Relaxed surfaces of Dy2Zr2O7 (Fd-3m)

Miller indices refer to the conventional cell with roughly a = 10.4 Å. A slab's termination, or an adsorbate's site, needn't be the most stable one. Unless it was free, the lattice is the bulk crystal's, which may come from another functional.

A (331) slab (20 Dy, 70 O and 20 Zr atoms), relaxed in r2SCAN with the first 43 atoms held:
110
Lattice="7.4122 0 0 3.7061 16.1544 0 0 0 27.799" pbc="T T F"
O 3.45 2.609 11.878
O 7.668 2.609 11.878
O 5.559 8.43 12.147
O 1.853 8.077 12.23
O 3.962 0.059 12.48
O 7.156 0.059 12.48
Dy 3.706 6.802 12.531
Dy 7.412 6.802 12.531
Dy 5.559 14.879 12.531
Zr 9.265 14.879 12.531
O 3.45 13.545 12.582
O 7.668 13.545 12.582
O 5.559 5.527 12.831
O 1.853 5.174 12.915
O 3.962 10.994 13.183
O 7.156 10.994 13.183
O 5.559 2.623 13.516
Zr 3.706 1.7 13.733
Zr 7.412 1.7 13.733
Zr 5.559 9.778 13.733
Dy 9.265 9.778 13.733
O 1.853 0.778 13.951
O 3.962 8.561 14.283
O 7.156 8.561 14.283
O 5.559 14.029 14.635
O 9.265 14.382 14.552
Zr 1.853 4.676 14.936
Dy 5.559 4.676 14.936
O 3.45 6.01 14.884
O 7.668 6.01 14.884
Dy 3.706 12.753 14.936
Dy 7.412 12.753 14.936
O 3.45 3.342 14.987
O 7.668 3.342 14.987
O 9.265 11.478 15.236
O 5.559 11.125 15.319
O 3.962 0.791 15.588
O 7.156 0.791 15.588
O 9.265 8.575 15.921
Zr 3.706 7.652 16.138
Zr 7.412 7.652 16.138
Dy 5.559 15.729 16.138
Zr 9.265 15.729 16.138
O 7.611 3.269 7.154
O 3.808 4.557 7.375
O 3.517 1.959 7.801
Dy 5.464 3.07 7.779
Zr 2.057 3.384 7.812
O 7.437 15.208 8.47
O 3.631 15.471 8.503
O 1.76 5.464 8.586
O 5.599 7.234 8.598
Zr 9.273 14.354 8.936
Zr 3.948 5.911 8.965
Dy 5.399 14.218 9.105
O 5.682 4.733 9.183
Zr 7.304 5.984 9.173
O 3.408 13.019 9.5
O 1.709 2.588 9.631
O 8.109 12.869 9.666
Dy 3.657 0.865 9.825
O 5.589 2.097 9.756
O 3.551 7.594 10.141
Zr 5.534 8.777 10.124
O 6.994 10.175 10.14
O 4.082 10.185 10.15
Dy 7.355 0.83 10.286
O 7.534 7.622 10.257
Dy 9.291 9.101 10.364
O 9.245 15.54 10.49
O 5.551 15.815 10.508
O 3.595 4.996 10.74
O 7.548 5.075 10.917
O 5.575 12.913 11.003
Zr 3.711 11.932 11.239
Zr 1.88 3.846 11.336
Zr 7.403 11.908 11.264
Dy 5.552 3.729 11.446
O 9.283 10.946 11.538
O 5.558 6.725 16.346
O 3.625 14.451 16.742
O 7.495 14.455 16.748
O 5.555 3.721 16.855
O 1.854 4.139 16.926
Dy 7.442 2.547 17.293
Dy 3.644 2.577 17.278
O 4.017 9.252 17.391
O 7.102 9.252 17.39
Dy 9.266 10.34 17.364
O 1.849 1.239 17.485
O 5.584 0.795 17.706
O 3.754 11.878 17.661
O 7.365 11.878 17.658
Zr 5.56 10.537 17.763
O 3.281 6.648 17.869
O 7.826 6.645 17.873
Dy 5.56 5.316 18.479
Zr 3.68 13.603 18.524
Zr 7.438 13.6 18.526
Zr 1.847 5.232 18.784
O 3.624 4.139 18.945
O 7.486 4.133 18.945
O 5.559 13.919 19.137
O 9.264 9.491 19.28
O 9.265 13.729 19.297
Dy 3.617 8.109 19.498
Dy 7.492 8.116 19.498
O 5.566 9.941 19.549
O 5.556 7.062 19.767
O 1.85 6.792 20.142

A (331) slab (20 Dy, 70 O and 20 Zr atoms), relaxed in r2SCAN with the first 43 atoms held:
110
Lattice="7.4122 0 0 3.7061 16.1544 0 0 0 27.281" pbc="T T F"
Zr 3.706 5.952 11.578
Zr 7.412 5.952 11.578
Dy 5.559 14.029 11.578
Zr 9.265 14.029 11.578
O 5.559 5.029 11.795
O 3.45 12.812 12.128
O 7.668 12.812 12.128
O 1.853 2.478 12.396
O 5.559 2.126 12.48
O 3.962 10.262 12.729
O 7.156 10.262 12.729
Dy 3.706 0.85 12.78
Dy 7.412 0.85 12.78
O 3.962 7.593 12.831
O 7.156 7.593 12.831
Zr 5.559 8.927 12.78
Dy 9.265 8.927 12.78
O 5.559 15.729 13.081
O 9.265 15.377 13.164
O 3.45 5.043 13.433
O 7.668 5.043 13.433
O 5.559 12.826 13.765
Zr 1.853 3.826 13.983
Dy 5.559 3.826 13.983
Zr 3.706 11.903 13.983
Zr 7.412 11.903 13.983
O 9.265 10.981 14.2
O 3.45 2.609 14.533
O 7.668 2.609 14.533
O 5.559 8.43 14.801
O 1.853 8.077 14.884
O 3.962 0.059 15.134
O 7.156 0.059 15.134
Dy 3.706 6.802 15.185
Dy 7.412 6.802 15.185
O 3.45 13.545 15.236
O 7.668 13.545 15.236
Dy 5.559 14.879 15.185
Zr 9.265 14.879 15.185
O 5.559 5.527 15.486
O 1.853 5.174 15.569
O 3.962 10.994 15.837
O 7.156 10.994 15.837
O 1.853 6.324 7.876
O 3.576 11.938 7.958
O 7.542 11.938 7.958
Dy 5.559 13.005 7.966
Zr 9.265 13.016 8.037
O 3.521 14.546 7.978
O 7.597 14.546 7.978
O 1.853 3.493 8.343
O 5.559 4.136 8.412
Dy 3.524 4.963 8.402
Dy 7.595 4.963 8.402
O 5.559 0.867 8.684
O 3.804 9.213 8.732
O 7.314 9.213 8.732
O 1.853 0.622 8.825
Zr 3.779 0.056 9.106
Zr 7.339 0.056 9.106
Dy 1.853 8.06 9.193
Zr 5.559 8.314 9.182
O 4.176 6.738 9.673
O 6.942 6.738 9.673
O 9.265 12.655 9.944
O 5.559 12.464 9.986
Zr 1.853 2.662 10.246
Dy 3.682 10.976 10.214
Dy 7.436 10.976 10.214
Dy 5.559 3.024 10.433
O 3.305 4.251 10.45
O 7.813 4.251 10.45
O 3.679 1.651 10.518
O 7.439 1.651 10.518
O 5.559 9.557 10.702
O 9.265 9.851 10.712
O 3.579 15.157 10.843
O 7.54 15.157 10.843
O 1.853 6.922 11.233
O 5.559 2.656 16.194
Zr 3.708 1.661 16.518
Zr 7.41 1.661 16.518
Dy 9.265 9.841 16.488
Zr 5.559 9.887 16.585
O 1.853 0.723 16.704
O 3.882 8.577 16.986
O 7.236 8.577 16.986
O 5.559 14.033 17.146
O 9.265 14.307 17.174
Dy 5.559 4.511 17.359
O 3.762 5.988 17.396
O 7.356 5.988 17.396
Dy 3.712 12.715 17.523
Dy 7.407 12.715 17.523
O 3.35 3.412 17.595
O 7.768 3.412 17.595
Zr 1.853 4.782 17.596
O 9.265 11.596 17.719
O 5.559 11.299 17.996
O 4.161 0.625 18.171
O 6.957 0.625 18.171
Dy 5.559 15.52 18.611
Zr 3.566 7.524 18.653
Zr 7.553 7.524 18.653
O 9.265 8.692 18.685
Zr 9.265 15.337 18.806
O 1.853 6.183 19.148
O 3.661 14.35 19.206
O 7.457 14.35 19.206
O 5.559 7.539 19.286

A (221) slab (24 Dy, 84 O and 24 Zr atoms), relaxed in r2SCAN with the first 53 atoms held:
132
Lattice="7.4122 0 0 0 22.2365 0 0 0 26.6959" pbc="T T F"
Zr 1.853 4.324 11.359
Dy 5.559 4.324 11.359
Zr 1.853 15.442 11.359
Dy 5.559 15.442 11.359
O 0.256 14.121 11.554
O 3.45 14.121 11.554
O 5.559 8.989 11.675
O 1.853 8.648 11.796
O 1.853 19.424 11.917
O 0.256 3.174 12.038
O 3.45 3.174 12.038
Dy 0 7.412 12.233
Dy 3.706 7.412 12.233
Zr 0 18.53 12.233
Zr 3.706 18.53 12.233
O 3.962 11.65 12.428
O 7.156 11.65 12.428
O 5.559 17.637 12.549
O 5.559 6.177 12.67
O 1.853 5.835 12.79
O 3.962 0.703 12.911
O 7.156 0.703 12.911
Dy 1.853 10.501 13.106
Zr 5.559 10.501 13.106
Dy 1.853 21.619 13.106
Zr 5.559 21.619 13.106
O 3.962 20.298 13.301
O 7.156 20.298 13.301
O 1.853 15.166 13.422
O 5.559 14.824 13.543
O 5.559 3.364 13.664
O 3.962 9.351 13.785
O 7.156 9.351 13.785
Zr 0 2.471 13.98
Zr 3.706 2.471 13.98
Dy 0 13.589 13.98
Dy 3.706 13.589 13.98
O 0.256 17.827 14.175
O 3.45 17.827 14.175
O 1.853 1.577 14.296
O 1.853 12.354 14.417
O 5.559 12.012 14.537
O 0.256 6.88 14.658
O 3.45 6.88 14.658
Zr 1.853 5.559 14.853
Dy 5.559 5.559 14.853
Zr 1.853 16.677 14.853
Dy 5.559 16.677 14.853
O 0.256 4.238 15.049
O 3.45 4.238 15.049
O 5.559 21.343 15.169
O 1.853 21.001 15.29
O 1.853 9.541 15.411
O 3.599 2.813 7.166
O 0.102 2.973 7.165
Dy 5.547 3.121 7.944
Zr 1.868 3.223 7.938
O 5.644 7.639 8.242
O 5.531 18.827 8.17
O 1.789 7.611 8.303
O 1.963 5.162 8.418
O 1.908 18.54 8.596
O 5.454 5.141 8.715
Zr 3.703 6.404 8.848
Zr 0.06 6.543 8.813
Dy 3.857 17.559 9.028
O 7.34 21.647 9.049
Dy 0.072 17.376 9.091
O 3.812 21.631 9.055
Zr 5.583 20.478 9.291
O 1.706 15.684 9.375
O 5.599 16.227 9.388
O 4.042 10.594 9.461
O 7.072 10.606 9.451
Zr 5.568 9.191 9.607
Dy 1.832 20.419 9.648
Dy 1.865 9.346 9.708
O 1.845 2.61 9.836
O 5.566 2.422 10
O 3.761 8.013 10.015
O 7.373 8.047 10.081
O 5.557 13.115 10.151
O 7.076 19.262 10.348
O 4.141 19.299 10.399
Dy 3.776 0.997 10.592
Dy 7.361 1.02 10.607
O 0.157 5.501 10.578
Zr 3.767 12.329 10.572
Zr 7.354 12.339 10.57
O 3.564 5.519 10.664
O 1.853 11.556 10.698
O 1.858 0.009 11.057
O 5.575 21.872 11.058
O 3.43 16.778 11.237
O 0.278 16.762 11.316
O 0.012 15.459 15.395
O 3.694 15.458 15.394
Dy 3.896 20.047 15.636
Dy 7.221 20.045 15.634
O 4.079 1.718 15.856
O 7.02 1.727 15.851
Zr 3.675 8.547 15.904
Zr 0.022 8.566 15.864
O 5.559 18.587 16.013
O 5.566 7.72 16.167
O 3.826 13.071 16.391
O 7.283 13.074 16.391
Dy 1.848 11.589 16.471
Zr 5.554 11.762 16.481
Dy 1.845 0.589 16.572
O 4.029 10.493 16.724
O 7.079 10.505 16.72
Zr 5.555 0.577 16.944
O 5.523 4.884 16.886
O 1.848 5.157 16.885
O 1.853 16.287 16.961
O 3.835 21.643 17.198
O 7.28 21.645 17.194
Zr 0.174 14.861 17.271
Zr 3.526 14.861 17.27
Dy 3.72 3.513 17.368
Dy 7.359 3.535 17.36
O 0.627 7.809 17.564
O 1.827 2.456 17.7
O 3.356 7.703 17.674
O 5.556 15.074 17.759
O 1.85 13.869 17.99
O 5.553 2.269 18.067
Dy 5.425 6.46 18.237
Zr 1.83 6.316 18.412
O 3.626 5.375 18.938
O 0.018 5.49 18.904

A (221) slab (24 Dy, 84 O and 24 Zr atoms), relaxed in r2SCAN with the first 57 atoms held:
132
Lattice="7.4122 0 0 0 22.2365 0 0 0 27.4486" pbc="T T F"
O 0.256 13.057 11.527
O 3.45 13.057 11.527
Zr 0 6.177 11.722
Zr 3.706 6.177 11.722
Dy 0 17.295 11.722
Dy 3.706 17.295 11.722
O 3.962 21.533 11.917
O 7.156 21.533 11.917
O 5.559 5.283 12.038
O 5.559 16.06 12.158
O 1.853 15.718 12.279
O 3.962 10.586 12.4
O 7.156 10.586 12.4
Dy 1.853 9.265 12.595
Zr 5.559 9.265 12.595
Dy 1.853 20.383 12.595
Zr 5.559 20.383 12.595
O 3.962 7.944 12.79
O 7.156 7.944 12.79
O 1.853 2.812 12.911
O 5.559 2.471 13.032
O 5.559 13.247 13.153
O 3.962 19.234 13.274
O 7.156 19.234 13.274
Dy 0 1.235 13.469
Dy 3.706 1.235 13.469
Zr 0 12.354 13.469
Zr 3.706 12.354 13.469
O 0.256 5.474 13.664
O 3.45 5.474 13.664
O 1.853 11.46 13.785
O 1.853 0 13.906
O 5.559 21.895 14.026
O 0.256 16.763 14.147
O 3.45 16.763 14.147
Zr 1.853 4.324 14.342
Dy 5.559 4.324 14.342
Zr 1.853 15.442 14.342
Dy 5.559 15.442 14.342
O 0.256 14.121 14.537
O 3.45 14.121 14.537
O 5.559 8.989 14.658
O 1.853 8.648 14.779
O 1.853 19.424 14.9
O 0.256 3.174 15.021
O 3.45 3.174 15.021
Dy 0 7.412 15.216
Dy 3.706 7.412 15.216
Zr 0 18.53 15.216
Zr 3.706 18.53 15.216
O 3.962 11.65 15.411
O 7.156 11.65 15.411
O 5.559 17.637 15.532
O 5.559 6.177 15.653
O 1.853 5.835 15.773
O 3.962 0.703 15.894
O 7.156 0.703 15.894
O 5.559 6.668 7.632
O 1.853 6.191 8.068
Dy 3.9 5.496 8.426
Dy 7.218 5.496 8.426
O 3.765 9.354 8.481
O 7.353 9.354 8.481
O 5.559 4.022 8.809
Zr 5.559 8.445 8.853
Dy 1.853 8.334 9.036
O 1.853 1.45 9.429
O 1.853 12.565 9.44
O 5.559 0.131 9.515
O 5.559 12.324 9.711
O 4.136 6.999 9.918
O 6.983 6.999 9.918
Zr 0.12 0.149 10.135
Zr 3.586 0.149 10.135
Dy 0.049 11.297 10.059
Dy 3.657 11.297 10.06
O 0.136 15.472 10.234
O 3.571 15.471 10.234
O 1.853 21.285 10.315
O 0.394 4.392 10.548
O 3.312 4.392 10.548
Zr 1.853 14.368 10.539
O 5.559 9.462 10.595
O 1.853 9.87 10.572
Zr 1.853 2.957 10.811
Dy 5.559 3.309 10.815
Dy 5.559 14.256 10.818
O 3.709 1.828 11.214
O 7.409 1.828 11.214
O 5.56 18.868 11.23
O 1.853 6.958 11.503
O 1.853 18.511 11.558
Dy 1.871 10.614 15.892
Dy 1.855 21.421 15.937
Zr 5.56 21.598 15.941
Zr 5.568 10.499 16.145
O 3.979 20.37 16.255
O 7.144 20.368 16.253
O 5.57 14.806 16.422
O 1.85 14.985 16.432
Dy 0.025 13.654 16.804
Dy 3.688 13.677 16.817
Zr 0.096 2.46 16.916
Zr 3.611 2.46 16.915
O 3.834 9.386 16.874
O 7.247 9.402 16.974
O 3.237 17.622 17.05
O 0.349 17.586 17.094
O 5.56 2.668 17.379
O 0.046 6.836 17.377
O 1.856 12.331 17.448
O 1.854 1.609 17.472
O 3.66 6.864 17.455
O 5.56 12.203 17.619
Dy 5.652 16.544 17.608
Dy 5.554 5.554 17.802
Zr 1.853 5.665 17.817
O 0.313 4.273 17.892
O 3.401 4.28 17.888
Zr 1.867 16.33 17.863
O 0.056 15.297 18.387
O 3.632 15.323 18.383
Zr 7.396 8.309 18.689
Zr 3.695 8.465 18.659
O 1.948 9.626 19.011
O 1.759 7.138 19.232
O 5.646 7.213 19.186
O 5.422 9.678 19.17
Dy 1.858 11.708 19.532
Zr 5.534 11.631 19.553
O 7.298 11.943 20.297
O 3.807 12.109 20.287

A (110) slab (12 Dy, 42 O and 12 Zr atoms), relaxed in r2SCAN with the first 22 atoms held:
66
Lattice="7.4122 0 0 0 10.4824 0 0 0 24.8615" pbc="T T F"
O 0.256 3.931 11.376
O 3.45 3.931 11.376
O 3.962 6.551 11.376
O 7.156 6.551 11.376
Zr 1.853 2.621 11.632
Dy 5.559 2.621 11.632
Dy 1.853 7.862 11.632
Zr 5.559 7.862 11.632
O 0.256 1.31 11.889
O 3.45 1.31 11.889
O 3.962 9.172 11.889
O 7.156 9.172 11.889
Zr 0 0 13.485
Zr 3.706 0 13.485
O 5.559 0.948 13.485
O 1.853 3.568 13.485
O 5.559 3.931 13.485
Dy 0 5.241 13.485
Dy 3.706 5.241 13.485
O 1.853 6.551 13.485
O 5.559 6.914 13.485
O 1.853 9.535 13.485
O 0.027 1.41 7.743
O 3.679 1.41 7.743
O 3.733 9.072 7.743
O 7.385 9.072 7.743
Zr 1.853 2.383 7.966
Zr 5.559 8.1 7.966
Dy 5.559 2.619 8.139
Dy 1.853 7.864 8.139
O 0.478 3.9 8.263
O 3.228 3.9 8.263
O 4.184 6.582 8.263
O 6.934 6.582 8.263
Dy 0 0 9.517
Dy 3.706 0 9.517
Zr 0 5.241 9.642
Zr 3.706 5.241 9.642
O 5.559 1.317 9.848
O 1.853 1.549 9.758
O 5.559 4.195 9.759
O 1.853 6.287 9.759
O 5.559 8.933 9.758
O 1.853 9.165 9.848
O 0.297 1.322 15.084
O 3.409 1.322 15.084
O 4.004 9.161 15.084
O 7.115 9.161 15.084
Dy 5.559 2.428 15.192
Dy 1.853 8.054 15.192
Zr 1.853 2.577 15.542
Zr 5.559 7.905 15.542
O 0.063 3.863 15.826
O 3.643 3.863 15.826
O 3.769 6.619 15.826
O 7.349 6.619 15.826
Dy 0 0 16.943
Dy 3.706 0 16.943
O 5.559 1.253 17.013
O 1.853 9.229 17.013
O 1.853 1.566 17.247
Zr 0 5.241 17.197
Zr 3.706 5.241 17.197
O 5.559 8.916 17.247
O 5.559 5.214 17.953
O 1.853 5.269 17.953
